Relaxed structures: amorphous SiO2/HfO2 with an oxide layer of 50% Li and 50% Te

Each slab has the added oxide between SiO2 below and HfO2 above. Learned potentials melted, quenched and relaxed it. DFT then relaxed only its middle, for up to 12 steps.

A slab (Hf24Li4O106Si24Te4), relaxed in r2SCAN:
162
Lattice="10.5 0 0 0 10.5 0 0 0 29" pbc="T T F"
O 4.413 2.258 5.337
O 3.94 5.146 5.387
O 2.058 3.404 5.526
O 4.41 7.723 5.641
O 5.436 10.142 5.728
O 2.868 0.084 5.798
O 1.858 6.798 5.796
O 9.622 7.086 5.845
Si 3.628 3.621 5.871
O 0.536 1.276 6.034
O 7.02 7.79 6.003
Si 4.308 0.776 6.085
Si 3.434 6.524 6.123
O 0.703 9.109 6.215
Si 5.616 8.594 6.292
O 10.113 3.799 6.366
Si 0.883 2.815 6.455
O 7.891 5.193 6.476
Si 0.564 7.515 6.473
Si 1.424 10.497 6.534
Si 8.194 6.815 6.596
Si 8.693 3.921 7.14
O 8.135 2.381 7.188
O 3.928 3.719 7.46
O 4.317 1.161 7.677
O 3.536 6.479 7.733
O 5.439 8.671 7.909
O 1.507 2.741 7.971
O 0.491 7.145 8.069
O 1.609 0.13 8.156
O 6.822 0.281 8.205
O 8.406 7.182 8.177
Si 4.563 2.6 8.414
Si 7.302 1.797 8.472
O 6.127 2.892 8.512
O 8.848 4.271 8.7
Si 1.221 1.483 8.958
Si 9.74 7.282 9.116
Si 6.03 9.64 9.059
O 10.134 1.549 9.159
Si 3.653 6.548 9.312
O 5.232 6.568 9.785
O 9.841 8.734 9.832
O 4.086 2.659 9.928
O 7.818 1.713 10.02
O 3.033 5.215 10.008
O 2.771 7.766 9.972
O 4.823 10.145 10.036
O 7.082 8.929 10.064
Si 8.82 4.688 10.249
O 9.687 6.092 10.259
O 1.861 1.579 10.443
Si 9.341 1.792 10.54
O 7.299 5.007 10.741
O 9.469 3.374 11.049
Si 6.03 5.969 11.088
Si 3.173 2.221 11.168
Si 9.972 9.34 11.341
O 9.824 0.496 11.441
Si 3.268 5.099 11.613
Si 2.372 7.975 11.551
Si 7.1 8.709 11.677
Si 4.571 10.129 11.659
O 0.91 8.692 11.832
O 4.874 5.187 11.933
O 3.944 1.089 12.037
O 2.805 3.58 12.021
O 6.598 7.199 11.977
O 3.514 8.981 12.114
O 2.511 6.449 12.231
O 8.647 8.849 12.179
O 6.031 9.773 12.316
Te 0.298 2.518 14.328
O 1.349 1.108 15.009
O 1.429 3.678 15.294
O 9.323 2.425 15.379
Te 4.92 4.55 15.505
Li 1.855 5.431 15.63
O 4.318 2.783 15.714
O 0.292 6.365 16.345
Te 8.38 8.816 16.303
Hf 2.615 1.891 16.454
O 6.474 4.761 16.491
O 3.551 5.344 16.542
O 7.276 10.275 16.547
O 3.428 0.174 16.712
Li 1.013 8.142 16.694
O 10.1 9.484 16.655
Li 8.303 1.892 16.839
Te 10.423 5.058 17.646
O 2.335 3.231 18.002
O 8.145 8.415 18.13
O 8.273 3.303 18.161
O 1.532 0.93 18.254
O 1.722 8.814 18.316
O 8.874 5.929 18.39
O 5.195 8.895 18.396
O 8.723 0.694 18.542
O 5.139 3.613 18.462
O 5.24 0.898 18.578
O 1.487 5.803 18.637
O 5.184 6.116 18.602
Hf 3.537 10.073 18.619
Hf 6.872 4.721 18.657
Hf 3.528 4.851 18.717
Hf 0.017 10.183 18.675
Hf 6.834 10.147 18.805
O 0.025 3.406 19.829
Hf 1.719 2.239 19.855
Hf 8.705 2.322 19.888
Hf 5.17 2.306 20.011
Hf 8.668 7.36 19.995
Hf 1.651 7.548 19.967
Hf 5.193 7.564 19.966
O 10.288 8.672 19.954
O 3.404 8.634 20.183
O 6.972 8.698 20.249
O 3.354 0.891 20.317
O 3.328 3.497 20.29
O 6.928 3.458 20.264
O 0.016 0.898 20.394
O 6.948 0.947 20.429
Li 1.049 4.829 20.401
O 7.017 6.131 20.352
O 3.285 6.152 20.388
O 10.412 6.257 20.553
O 1.65 2.115 22.09
O 5.151 2.113 22.087
O 8.652 2.113 22.088
O 1.65 7.366 22.097
O 5.149 7.364 22.092
O 8.655 7.363 22.095
O 1.652 4.84 22.29
O 5.151 4.839 22.288
O 8.654 4.838 22.288
O 1.653 10.088 22.287
O 5.153 10.087 22.285
O 8.656 10.086 22.287
Hf 3.403 0.702 22.573
Hf 6.905 0.701 22.572
Hf 10.404 0.702 22.574
Hf 3.402 5.954 22.58
Hf 6.903 5.952 22.578
Hf 10.403 5.954 22.581
Hf 1.651 3.366 23.676
Hf 5.152 3.364 23.673
Hf 8.653 3.364 23.674
Hf 1.653 8.619 23.68
Hf 5.153 8.617 23.676
Hf 8.655 8.616 23.678
O 3.404 2.071 24.043
O 6.902 2.072 24.041
O 10.4 2.07 24.046
O 6.9 7.324 24.047
O 3.401 4.512 24.103
O 6.902 4.512 24.101
O 10.402 4.511 24.104
O 3.408 7.323 24.052
O 10.401 7.321 24.056
O 3.402 9.765 24.1
O 6.904 9.764 24.099
O 10.405 9.763 24.103

A slab (Hf24Li4O106Si24Te4), relaxed in r2SCAN:
162
Lattice="10.5 0 0 0 10.5 0 0 0 29" pbc="T T F"
O 0.461 9.756 5.29
O 0.655 1.933 5.396
O 9.621 7.134 5.486
O 3.019 0.403 5.723
O 9.746 4.379 5.79
Si 1.363 0.512 5.9
Si 9.87 8.713 5.984
O 8.379 9.39 5.974
Si 10.28 2.947 6.381
Si 9.252 5.818 6.433
O 5.738 10.232 6.403
O 7.651 5.815 6.839
O 3.642 8.702 6.841
Si 4.124 10.233 6.781
O 8.962 2.128 6.919
O 4.944 6.432 6.917
Si 7.14 9.61 7.031
O 2.16 6.698 7.38
O 0.056 8.493 7.437
O 1.25 0.537 7.516
Si 6.43 6.566 7.631
Si 3.674 7.267 7.552
O 0.745 3.134 7.696
O 6.796 8.162 7.695
O 10.139 5.967 7.79
Si 0.728 7.141 8.032
O 7.773 0.113 8.144
O 6.031 2.253 8.058
O 4.055 0.388 8.274
Si 8.644 1.46 8.37
Si 0.999 1.764 8.553
Li 6.711 3.812 8.703
Li 0.248 9.846 8.87
Si 5.052 1.522 9.035
O 10.06 1.073 9.066
O 3.961 7.389 9.147
O 6.143 5.999 9.153
O 8.246 2.688 9.414
O 0.922 7.06 9.63
O 4.218 2.781 9.792
O 1.806 1.932 9.887
O 1.721 9.471 10.011
O 5.663 0.718 10.319
Si 4.934 6.532 10.347
Li 3.624 8.956 10.27
O 9.698 8.724 10.428
O 3.719 5.317 10.467
Si 0.823 8.338 10.631
Si 8.63 2.852 11.024
O 4.834 7.781 11.342
O 7.348 9.595 11.341
Si 1.269 2.257 11.4
O 10.207 2.67 11.356
Te 4.092 3.756 11.407
O 8.241 4.366 11.381
O 5.889 5.482 11.535
Si 6.617 0.511 11.616
Si 8.554 8.573 11.593
O 7.731 1.716 11.735
O 8.059 7.027 11.726
O 2.213 3.539 11.8
Si 7.41 5.575 12.104
O 1.098 7.993 12.198
O 1.579 1.018 12.35
O 5.744 0.582 12.947
O 9.32 9.073 12.923
Li 4.713 7.782 13.139
Si 0.275 8.588 13.47
O 7.452 5.301 13.686
O 3.427 0.224 14.036
Si 1.89 0.717 13.952
Si 5.024 0.015 14.327
O 0.979 9.857 14.259
O 5.388 8.922 14.416
O 0.029 7.616 14.688
O 1.389 1.922 14.84
Te 1.813 4.147 14.949
O 3.647 3.482 14.976
Si 7.156 5.148 15.293
O 2.291 5.97 15.445
O 6.103 3.932 15.536
O 5.529 0.766 15.628
Te 7.168 8.363 15.583
O 6.368 6.554 15.732
O 8.809 10.281 15.791
O 8.524 4.996 16.115
Si 4.666 3.65 16.266
Hf 10.349 8.845 16.275
Te 9.393 1.523 16.499
O 1.459 3.984 16.743
O 8.818 7.746 16.831
O 4.187 4.949 17.118
O 6.365 9.08 17.066
O 0.26 0.236 17.21
O 4.602 2.505 17.453
Hf 2.144 5.951 17.48
O 1.091 7.903 17.486
O 7.784 1.732 17.591
Hf 5.659 0.542 17.696
O 3.716 7.218 18.017
O 10.409 2.411 18.105
Hf 8.625 5.672 18.054
O 6.924 4.445 18.222
O 7.133 6.943 18.348
O 0.212 5.728 18.412
O 4.077 10.197 18.401
Hf 5.375 6.028 18.474
O 2.319 4.501 19.086
O 9.456 9.489 19.213
O 6.748 10.335 19.219
Hf 0.267 0.603 19.272
Hf 7.486 2.873 19.394
Hf 3.836 3.187 19.444
Hf 0.323 7.907 19.446
Hf 0.457 3.765 19.461
Hf 3.524 8.627 19.463
Hf 7.465 8.6 19.483
O 8.993 4.292 19.573
O 1.626 9.631 19.569
O 5.591 2.073 19.838
O 4.922 4.74 19.831
O 1.853 2.03 19.918
O 5.415 7.62 19.937
O 2.078 7.125 20.007
O 9.024 7.087 19.964
O 9.102 1.68 20.053
O 0.268 3.156 21.598
O 3.765 3.158 21.595
O 7.267 3.159 21.596
O 0.27 8.409 21.591
O 3.768 8.408 21.593
O 7.27 8.409 21.592
O 0.267 0.63 21.792
O 3.767 0.631 21.788
O 7.269 0.633 21.79
O 0.265 5.881 21.792
O 3.768 5.881 21.791
O 7.266 5.881 21.79
Hf 2.017 1.745 22.08
Hf 5.518 1.746 22.077
Hf 9.019 1.746 22.081
Hf 2.017 6.995 22.076
Hf 5.517 6.996 22.077
Hf 9.015 6.995 22.078
Hf 0.266 4.409 23.182
Hf 3.767 4.408 23.18
Hf 7.265 4.409 23.18
Hf 0.267 9.656 23.179
Hf 3.767 9.659 23.178
Hf 7.268 9.659 23.178
O 2.017 8.363 23.547
O 5.519 8.365 23.548
O 9.017 8.364 23.549
O 2.018 0.304 23.605
O 5.517 0.305 23.602
O 9.017 0.305 23.607
O 2.017 3.113 23.552
O 5.516 3.112 23.55
O 9.018 3.114 23.553
O 2.017 5.554 23.603
O 5.516 5.555 23.605
O 9.013 5.554 23.606

A slab (Hf24Li4O106Si24Te4), relaxed in r2SCAN:
162
Lattice="10.5 0 0 0 10.5 0 0 0 29" pbc="T T F"
O 3.448 8.718 5.251
O 0.634 7.739 5.406
O 6.03 9.548 5.381
O 8.596 8.468 5.74
O 4.009 0.845 5.848
O 7.993 0.663 6.013
Si 2.166 7.961 5.977
Si 4.506 9.771 5.962
O 9.42 3.087 6.131
O 9.349 5.873 6.223
O 2.666 6.396 6.203
Si 7.485 9.611 6.154
O 3.148 3.468 6.315
Si 9.773 7.464 6.295
O 10.472 0.589 6.397
Si 9.185 1.55 6.691
Si 3.411 1.947 6.91
Si 9.834 4.478 6.936
Si 2.521 4.906 6.911
O 0.948 4.583 7.085
O 1.863 9.152 7.091
Si 1.078 0.036 7.453
O 2.069 1.305 7.568
O 4.611 9.432 7.56
O 7.209 9.273 7.717
O 10.144 7.732 7.872
O 4.399 2.02 8.208
O 8.902 1.745 8.291
O 3.348 5.159 8.269
O 9.188 4.302 8.425
Si 5.838 8.989 8.515
O 0.243 10.16 8.793
O 5.655 7.423 8.903
Si 0.067 8.583 9.163
Si 9.064 2.986 9.344
Si 4.257 1.949 9.818
O 1.45 8.025 9.765
Si 3.495 4.894 9.863
O 5.809 9.665 9.972
O 10.424 2.852 10.225
O 3.53 3.34 10.244
O 9.348 8.425 10.192
O 4.935 5.434 10.348
O 5.769 1.624 10.362
O 7.849 3.193 10.394
Si 5.22 7.017 10.421
O 3.239 0.882 10.526
O 2.339 5.732 10.642
Si 2.299 7.334 10.95
O 3.857 7.792 10.879
Si 6.376 0.239 11.021
O 7.953 10.353 11.267
O 6.363 7.24 11.52
Si 9 9.133 11.594
Si 0.184 2.947 11.822
Si 7.807 3.529 11.994
Si 2.727 1.124 12.071
O 1.29 1.854 12.188
O 7.92 5.157 12.156
O 0.8 4.379 12.319
O 10.331 9.759 12.27
O 1.582 7.769 12.35
O 5.817 0.273 12.54
O 9.209 2.863 12.56
Si 7.444 6.674 12.573
O 8.554 7.888 12.565
O 6.52 2.873 12.748
O 2.462 10.177 12.736
O 3.899 1.999 12.799
Si 1.186 9.22 13.037
Si 5.441 1.7 13.259
Te 0.316 5.128 14.01
O 6.897 6.56 14.069
O 1.904 5.875 14.532
O 0.84 9.213 14.615
O 5.5 1.535 14.849
O 0.513 3.576 15.038
Li 9.524 9.096 15.366
O 2.444 1.297 15.709
Te 7.039 6.594 16.029
O 8.22 8.049 16.138
Te 5.284 3.252 16.239
O 8.283 5.191 16.189
Li 5.534 0.303 16.428
O 3.446 3.877 16.388
Te 1.027 7.127 16.457
O 2.604 8.257 16.547
Hf 1.6 10.217 16.512
Hf 1.521 2.776 16.577
O 0.198 1.11 17.031
O 0.116 8.828 17.177
O 5.274 1.834 17.433
O 1.948 5.991 17.691
O 5.483 4.229 17.938
O 7.847 3.024 18.019
O 10.41 3.488 17.959
O 10.073 6.532 18.042
O 5.369 9.718 17.976
O 7.495 6.626 18.142
O 8.263 10.2 18.125
O 2.589 10.318 18.22
Hf 8.732 4.841 18.314
O 4.583 6.695 18.267
Hf 9.102 1.498 18.415
Hf 8.828 8.284 18.405
O 2.466 2.892 18.491
Hf 3.564 4.9 18.471
Hf 3.738 8.593 18.451
Li 3.742 1.322 18.599
Hf 6.266 3.021 19.6
O 2.219 8.059 19.629
Hf 0.909 6.638 19.712
Hf 6.117 6.594 19.701
Hf 6.383 10.169 19.67
Hf 0.94 3.344 19.752
O 7.362 4.827 19.84
O 7.356 8.372 19.847
O 7.509 1.397 19.862
O 10.297 1.588 19.997
O 2.163 4.991 19.985
O 10.058 8.252 20.041
Li 1.246 9.704 19.976
O 4.945 1.403 20.099
O 10.046 4.878 20.088
O 4.804 4.847 20.155
O 4.868 8.449 20.169
O 0.774 3.146 21.787
O 6.023 3.136 21.788
O 0.776 6.634 21.782
O 6.025 6.638 21.785
O 0.776 10.137 21.787
O 6.026 10.132 21.788
O 3.498 3.135 21.981
O 8.746 3.14 21.979
O 3.5 6.635 21.978
O 8.749 6.638 21.975
O 3.5 10.135 21.979
O 8.751 10.141 21.981
Hf 4.615 1.385 22.272
Hf 9.864 1.391 22.271
Hf 4.615 4.887 22.271
Hf 9.867 4.889 22.269
Hf 4.618 8.385 22.271
Hf 9.867 8.387 22.266
Hf 2.03 3.137 23.37
Hf 7.28 3.138 23.371
Hf 2.031 6.635 23.367
Hf 7.283 6.636 23.369
Hf 2.031 10.134 23.369
Hf 7.281 10.136 23.37
O 0.737 1.393 23.741
O 5.987 1.386 23.741
O 0.738 4.893 23.744
O 5.99 4.89 23.741
O 0.739 8.386 23.738
O 5.99 8.387 23.745
O 3.177 1.384 23.794
O 8.428 1.389 23.797
O 3.18 4.886 23.795
O 8.431 4.888 23.794
O 3.18 8.385 23.795
O 8.431 8.386 23.791

A slab (Hf24Li4O106Si24Te4), relaxed in r2SCAN:
162
Lattice="10.5 0 0 0 10.5 0 0 0 29" pbc="T T F"
O 0.962 0.732 5.432
O 6.463 9.793 5.379
O 8.982 10.395 5.44
O 8.366 7.775 5.617
O 3.79 0.089 5.66
O 9.45 2.54 5.681
O 7.145 3.904 5.76
Si 9.97 1.032 6.04
O 9.337 5.275 5.99
Si 7.912 9.303 5.958
O 4.889 5.607 6.063
O 4.597 8.189 6.107
Si 5.062 9.721 6.217
Si 2.286 0.317 6.296
O 4.737 3.018 6.303
Si 8.681 3.822 6.328
Si 5.747 4.28 6.495
Si 9.066 6.73 6.672
Si 4.341 6.861 6.968
O 0.046 7.358 7.002
O 1.889 9.407 7.008
O 2.49 1.681 7.17
O 2.732 6.909 7.313
Si 3.699 2.698 7.493
Si 1.471 7.931 7.566
O 7.829 9.237 7.592
O 9.979 0.842 7.656
O 5.452 10.163 7.756
O 8.748 3.639 7.947
O 8.011 6.479 7.931
O 3.157 4.156 8.033
O 6.177 4.528 8.045
O 5.326 6.929 8.277
Si 6.807 9.943 8.646
O 4.516 2.015 8.711
O 0.675 4.201 8.672
Si 6.609 5.971 8.652
O 7.733 0.683 9.155
Si 9.367 0.74 9.152
Si 9.74 3.659 9.231
O 1.214 8.08 9.154
Si 2.143 4.03 9.29
O 9.771 2.149 9.861
O 2.272 2.497 9.907
O 9.901 9.899 9.918
O 6.089 9.378 9.979
Si 3.81 1.987 10.166
O 6.889 6.049 10.219
O 9.427 4.677 10.427
O 2.709 5.029 10.427
Si 0.25 8.565 10.352
O 3.927 0.497 10.76
O 9.809 7.325 10.856
Si 4.908 9.687 11.045
O 3.83 8.503 11.235
O 4.348 3.054 11.264
Si 9.551 5.85 11.538
Si 3.784 4.566 11.602
O 1.209 8.988 11.576
O 5.029 5.544 11.678
Si 6.56 6.228 11.883
O 6.516 7.877 12.052
O 8.144 5.792 12.34
Si 2.579 8.503 12.297
O 5.612 10.234 12.42
O 0.272 5.51 12.591
O 2.795 4.473 12.91
O 2.419 7.018 12.888
Li 3.086 0.873 12.964
Te 7.136 9.337 13.165
Si 1.72 5.644 13.376
O 2.922 9.513 13.473
O 6.152 6.081 13.689
O 5.56 3.359 13.864
O 1.405 0.966 14.1
O 6.782 0.974 14.447
O 4.017 1.237 14.591
Te 0.326 2.37 14.589
Si 5.45 1.905 14.691
Li 5.093 7.575 14.759
O 6.562 8.743 14.769
Te 6.41 4.729 14.911
O 1.635 5.558 14.975
Hf 2.652 10.141 15.421
O 9.526 1.503 15.606
Li 2.685 4.127 15.931
O 4.978 5.454 15.874
O 4.006 8.748 15.867
Li 2.193 7.297 16.081
O 1.162 9.067 16.052
O 5.744 2.435 16.214
O 1.222 2.8 16.19
Hf 7.51 0.657 16.38
Te 9.956 5.742 16.49
O 8.657 9.678 16.695
O 8.705 6.972 17.216
O 0.719 6.844 17.37
O 3.226 0.277 17.459
O 8.088 2.14 17.528
O 9.688 4.208 17.525
O 5.906 0.077 17.562
Hf 10.197 8.848 17.632
O 3.762 3.751 17.674
O 3.428 7.054 17.683
Hf 10.157 2.081 17.769
Hf 4.639 8.951 17.777
O 0.339 0.232 18.004
Hf 4.854 1.877 18.021
Hf 4.907 5.607 17.965
O 6.791 5.133 18.229
O 5.934 7.52 18.358
O 1.299 2.207 18.979
Hf 7.812 6.994 19.125
Hf 2.092 0.197 19.201
O 6.096 2.665 19.2
Hf 7.852 3.566 19.166
Hf 2.152 7.008 19.248
O 1.22 8.774 19.156
Hf 2.479 3.729 19.306
O 1.284 5.251 19.295
O 9.034 8.536 19.373
O 9.294 2.224 19.641
O 3.714 9.095 19.556
O 3.632 1.785 19.657
O 3.87 5.445 19.697
O 8.82 5.395 19.732
O 2.559 0.167 21.311
O 7.812 0.173 21.297
O 2.56 3.656 21.318
O 7.812 3.668 21.297
O 2.562 7.155 21.31
O 7.814 7.166 21.294
O 5.083 0.169 21.494
O 10.337 0.169 21.506
O 5.085 3.667 21.5
O 10.338 3.667 21.509
O 5.086 7.165 21.491
O 10.34 7.169 21.501
Hf 3.965 1.917 21.796
Hf 9.222 1.919 21.789
Hf 3.967 5.415 21.796
Hf 9.223 5.419 21.785
Hf 3.969 8.915 21.788
Hf 9.224 8.918 21.786
Hf 1.305 0.165 22.897
Hf 6.553 0.169 22.879
Hf 1.303 3.664 22.902
Hf 6.556 3.669 22.882
Hf 1.304 7.164 22.895
Hf 6.556 7.168 22.877
O 7.844 5.422 23.249
O 7.843 8.919 23.247
O 0.153 1.916 23.326
O 2.596 1.909 23.275
O 5.404 1.918 23.316
O 7.843 1.922 23.254
O 0.152 5.419 23.322
O 2.595 5.413 23.27
O 5.405 5.422 23.316
O 0.153 8.916 23.323
O 2.596 8.91 23.259
O 5.405 8.918 23.309

A slab (Hf24Li4O106Si24Te4), relaxed in r2SCAN:
162
Lattice="10.5 0 0 0 10.5 0 0 0 29" pbc="T T F"
O 3.967 4.629 5.304
O 3.258 1.998 5.54
O 1.226 3.705 5.596
O 4.621 7.228 5.637
Si 2.859 3.557 5.899
O 6.643 5.344 5.967
Si 5.016 5.669 6.051
O 9.304 4.615 6.347
O 6.356 9.007 6.302
O 9.648 1.973 6.368
O 8.404 7.239 6.405
O 3.869 9.921 6.356
O 8.76 9.915 6.529
Si 10.417 3.417 6.578
Si 4.815 8.59 6.571
Si 8.084 5.656 6.732
Si 3.644 0.997 6.786
Si 7.81 8.662 6.934
Si 8.967 0.831 7.316
O 5.014 1.647 7.375
O 2.965 3.715 7.511
O 4.716 5.544 7.629
O 2.458 1.23 7.928
O 7.546 1.38 7.875
O 0.539 3.223 8.097
O 4.599 8.04 8.101
O 2.336 6.853 8.284
O 8.011 5.58 8.361
Si 6.07 1.26 8.522
Si 2.073 2.758 8.463
Si 3.93 6.607 8.527
O 9.85 0.458 8.611
O 7.625 8.585 8.567
O 5.637 10.237 8.89
O 10.43 6.488 9.085
O 0.984 8.976 9.176
Si 1.232 7.404 9.337
Si 9.056 5.77 9.576
Si 6.738 9.354 9.714
O 5.793 2.231 9.76
Si 0.221 10.246 9.814
O 2.541 3.27 9.902
O 4.132 6.152 10.053
O 9.277 4.277 10.217
O 1.239 0.842 10.45
O 7.624 10.488 10.503
O 8.359 6.617 10.767
O 1.823 7.218 10.842
O 6.058 8.437 10.854
O 10.043 9.555 11.164
Si 5.77 2.662 11.302
Si 3.162 6.467 11.316
Si 2.834 3.555 11.441
O 6.816 3.898 11.37
Si 8.429 3.744 11.492
O 8.74 2.165 11.703
O 4.336 3.115 11.824
Si 7.781 0.828 11.885
Si 1.684 1.066 12.037
O 2.687 5.071 11.963
O 6.323 1.45 12.255
O 1.727 2.72 12.251
O 4.075 7.355 12.284
Si 5.61 7.885 12.31
Si 8.204 6.397 12.372
O 3.006 0.386 12.537
O 8.743 4.836 12.703
O 6.627 6.689 12.737
Si 10.002 9.893 12.774
O 0.358 0.765 12.932
O 8.441 10.382 13.025
O 9.121 7.415 13.159
O 5.522 9.064 13.458
O 0.257 9.025 13.925
Li 0.221 4.659 14.022
O 1.136 6.248 14.532
Te 3.917 9.318 14.519
Te 2.946 2.538 14.869
O 3.853 7.52 14.967
Te 10.123 7.561 15.023
O 10.387 3.431 15.434
Te 9.667 1.718 15.627
O 4.631 2.531 15.711
O 2.298 4.14 15.678
O 8.825 8.986 15.941
Li 6.247 1.452 16.022
O 1.8 1.617 16.034
O 7.954 2.39 15.961
Hf 2.593 6.29 16.001
O 4.855 9.776 16.116
Li 6.089 6.179 16.221
O 1.219 8.126 16.2
O 4.42 5.382 16.336
O 9.986 1.947 17.512
Hf 1.183 3.355 17.457
Hf 4.853 3.805 17.454
O 6.766 4.808 17.512
O 6.453 7.471 17.639
O 3.219 7.662 17.728
O 6.286 2.314 17.786
O 9.815 7.188 17.77
Hf 8.348 8.69 17.801
O 3.116 2.825 17.944
O 1.968 5.343 17.909
Hf 4.953 8.881 17.993
Hf 8.198 3.37 18.064
Hf 0.999 8.709 18.116
O 10.043 4.385 18.18
O 6.841 9.993 18.218
O 2.102 10.259 18.44
O 9.861 9.729 18.577
O 4.672 5.052 19.148
Hf 6.492 6.109 19.23
O 4.58 10.383 19.212
Hf 6.294 1.081 19.348
Hf 2.956 1.314 19.309
Hf 9.769 6.037 19.338
Hf 3.112 6.334 19.273
Li 10.052 1.033 19.406
O 1.238 2.36 19.636
O 8.088 4.883 19.595
O 8.109 2.136 19.658
O 1.206 7.352 19.712
O 8.158 7.447 19.723
O 4.804 7.571 19.741
O 4.734 2.312 19.862
O 2.956 1.076 21.413
O 6.453 1.078 21.411
O 9.951 1.076 21.408
O 2.955 6.326 21.412
O 6.449 6.327 21.413
O 9.954 6.325 21.409
O 2.957 3.603 21.604
O 6.45 3.604 21.606
O 9.955 3.601 21.604
O 2.956 8.853 21.605
O 6.452 8.855 21.603
O 9.954 8.853 21.604
Hf 1.206 2.487 21.892
Hf 4.703 2.486 21.896
Hf 8.202 2.487 21.893
Hf 1.204 7.739 21.89
Hf 4.704 7.736 21.894
Hf 8.203 7.738 21.893
Hf 2.955 5.073 22.995
Hf 6.453 5.072 22.997
Hf 9.955 5.073 22.992
Hf 2.956 10.322 22.996
Hf 6.454 10.323 22.995
Hf 9.955 10.325 22.993
O 1.2 1.119 23.366
O 4.707 1.117 23.371
O 8.206 1.117 23.368
O 1.207 3.925 23.419
O 4.702 3.922 23.427
O 8.203 3.923 23.419
O 1.201 6.367 23.362
O 4.704 6.366 23.369
O 8.205 6.364 23.363
O 1.206 9.177 23.417
O 4.705 9.174 23.422
O 8.203 9.175 23.419

A slab (Hf24Li4O106Si24Te4), relaxed in r2SCAN:
162
Lattice="10.5 0 0 0 10.5 0 0 0 29" pbc="T T F"
O 2.502 4.258 5.187
O 5.231 5.897 5.409
O 10.445 3.09 5.606
Si 3.899 4.96 5.837
O 7.493 2.953 6.031
O 7.966 6.501 6.066
Si 1.437 3.488 6.2
O 4.702 3.563 6.164
Si 9.06 3.06 6.546
Si 6.396 6.218 6.553
O 0.376 6.528 6.579
O 3.147 6.063 6.809
O 2.119 2.193 6.864
Si 6.14 3.351 6.913
Si 9.309 6.097 6.949
O 9.16 4.525 7.19
O 5.918 7.503 7.409
O 6.425 4.864 7.49
Si 1.668 5.991 7.5
O 9.197 1.808 7.579
O 1.319 4.409 7.56
O 5.834 2.175 7.983
O 5.696 10.062 8.148
O 3.481 0.656 8.229
Si 2.323 1.757 8.417
O 9.209 6.753 8.397
Si 5.029 0.92 8.648
Si 6.169 8.598 8.569
O 7.749 8.847 8.76
O 0.892 1.212 8.938
O 1.892 6.64 8.979
Si 9.854 1.72 9.062
Si 0.102 7.127 9.361
O 10.385 8.732 9.424
O 2.961 2.736 9.62
O 9.058 0.488 9.733
Si 8.908 9.391 9.761
O 9.571 3.033 9.891
O 5.344 8.456 9.978
O 5.36 3.758 10.249
O 4.991 1.196 10.254
O 6.061 6.199 10.511
Si 4.275 2.623 10.61
O 10.332 6.474 10.788
O 7.821 4.427 11.191
Si 6.249 4.76 11.151
Si 5.435 7.48 11.267
O 8.547 9.024 11.28
Si 9.104 3.461 11.371
O 10.427 4.154 11.963
O 4.03 7.208 12.006
O 4.06 2.655 12.227
Si 0.224 5.718 12.161
O 8.696 2.292 12.393
O 6.487 7.923 12.4
O 1.745 8.435 12.356
O 1.8 5.869 12.458
Te 2.225 10.277 12.461
O 5.573 4.802 12.635
Si 7.704 8.967 12.639
Si 2.672 7.173 12.885
Li 5.337 0.665 13.229
O 3.86 10.014 13.234
O 6.959 10.346 13.159
Si 5.007 3.464 13.366
O 9.77 6.204 13.368
O 6.356 2.536 13.503
Si 7.965 2.609 13.825
O 1.183 0.217 13.933
O 8.597 8.809 13.96
O 8.431 4.08 14.356
O 2.791 7.147 14.496
O 4.259 3.612 14.735
Si 9.122 5.528 14.716
O 8.375 1.463 14.873
Li 4.339 9.09 15.014
Te 7.508 10.175 15.106
O 5.637 0.404 15.223
O 8.036 6.532 15.311
O 6.083 8.317 15.746
O 0.334 8.393 15.655
O 10.34 5.361 15.777
Te 0.818 10.156 15.931
Li 4.354 5.023 16.026
Hf 1.454 6.599 15.992
Te 4.413 1.688 16.225
O 2.664 9.756 16.172
Si 6.862 7 16.319
O 2.532 5.096 16.622
O 6.073 5.645 16.693
O 5.852 2.675 16.834
O 7.445 7.659 17.747
O 4.603 0.15 17.767
O 1.717 7.552 17.76
O 3.547 2.403 17.87
O 0.886 2.598 17.991
O 8.047 2.666 18.056
O 0.9 10.144 18.057
O 7.885 10.308 18.117
Hf 6.424 4.172 18.226
O 4.484 7.993 18.188
Hf 9.731 3.751 18.256
Hf 2.862 9.304 18.259
Hf 2.49 4.146 18.42
O 8.301 5.207 18.421
Hf 6.174 9.344 18.364
O 4.444 4.775 18.457
O 0.572 5.214 18.625
Li 9.606 9.518 18.709
Hf 7.89 1.296 19.546
Hf 0.949 1.298 19.579
Hf 4.396 1.539 19.58
Hf 4.47 6.517 19.61
Hf 7.877 6.81 19.574
Hf 1.089 6.886 19.598
O 2.774 0.271 19.699
O 6.059 0.282 19.836
O 6.276 5.596 19.826
O 9.689 0.44 19.91
O 6.106 2.842 19.888
O 2.67 5.616 19.901
O 9.709 7.783 19.881
O 6.319 8.148 20.037
O 2.653 2.822 20.103
O 9.752 3.003 20.056
O 2.653 8.175 20.055
O 0.944 1.705 21.695
O 4.442 1.705 21.695
O 7.944 1.707 21.694
O 0.945 6.955 21.697
O 4.443 6.955 21.698
O 7.947 6.956 21.697
O 0.95 4.232 21.892
O 4.448 4.231 21.891
O 7.949 4.234 21.889
O 0.948 9.481 21.891
O 4.447 9.481 21.891
O 7.948 9.482 21.889
Hf 2.698 3.117 22.181
Hf 6.199 3.118 22.179
Hf 9.698 3.119 22.179
Hf 2.697 8.367 22.183
Hf 6.198 8.369 22.18
Hf 9.697 8.368 22.181
Hf 0.948 0.454 23.279
Hf 4.449 0.454 23.28
Hf 7.949 0.455 23.278
Hf 0.95 5.703 23.282
Hf 4.45 5.702 23.282
Hf 7.95 5.703 23.281
O 2.695 1.747 23.654
O 6.196 1.748 23.65
O 9.695 1.748 23.651
O 2.701 4.555 23.706
O 6.201 4.556 23.705
O 9.699 4.557 23.705
O 2.695 6.997 23.657
O 6.196 6.998 23.653
O 9.698 6.998 23.655
O 2.699 9.806 23.705
O 6.2 9.807 23.704
O 9.698 9.806 23.705
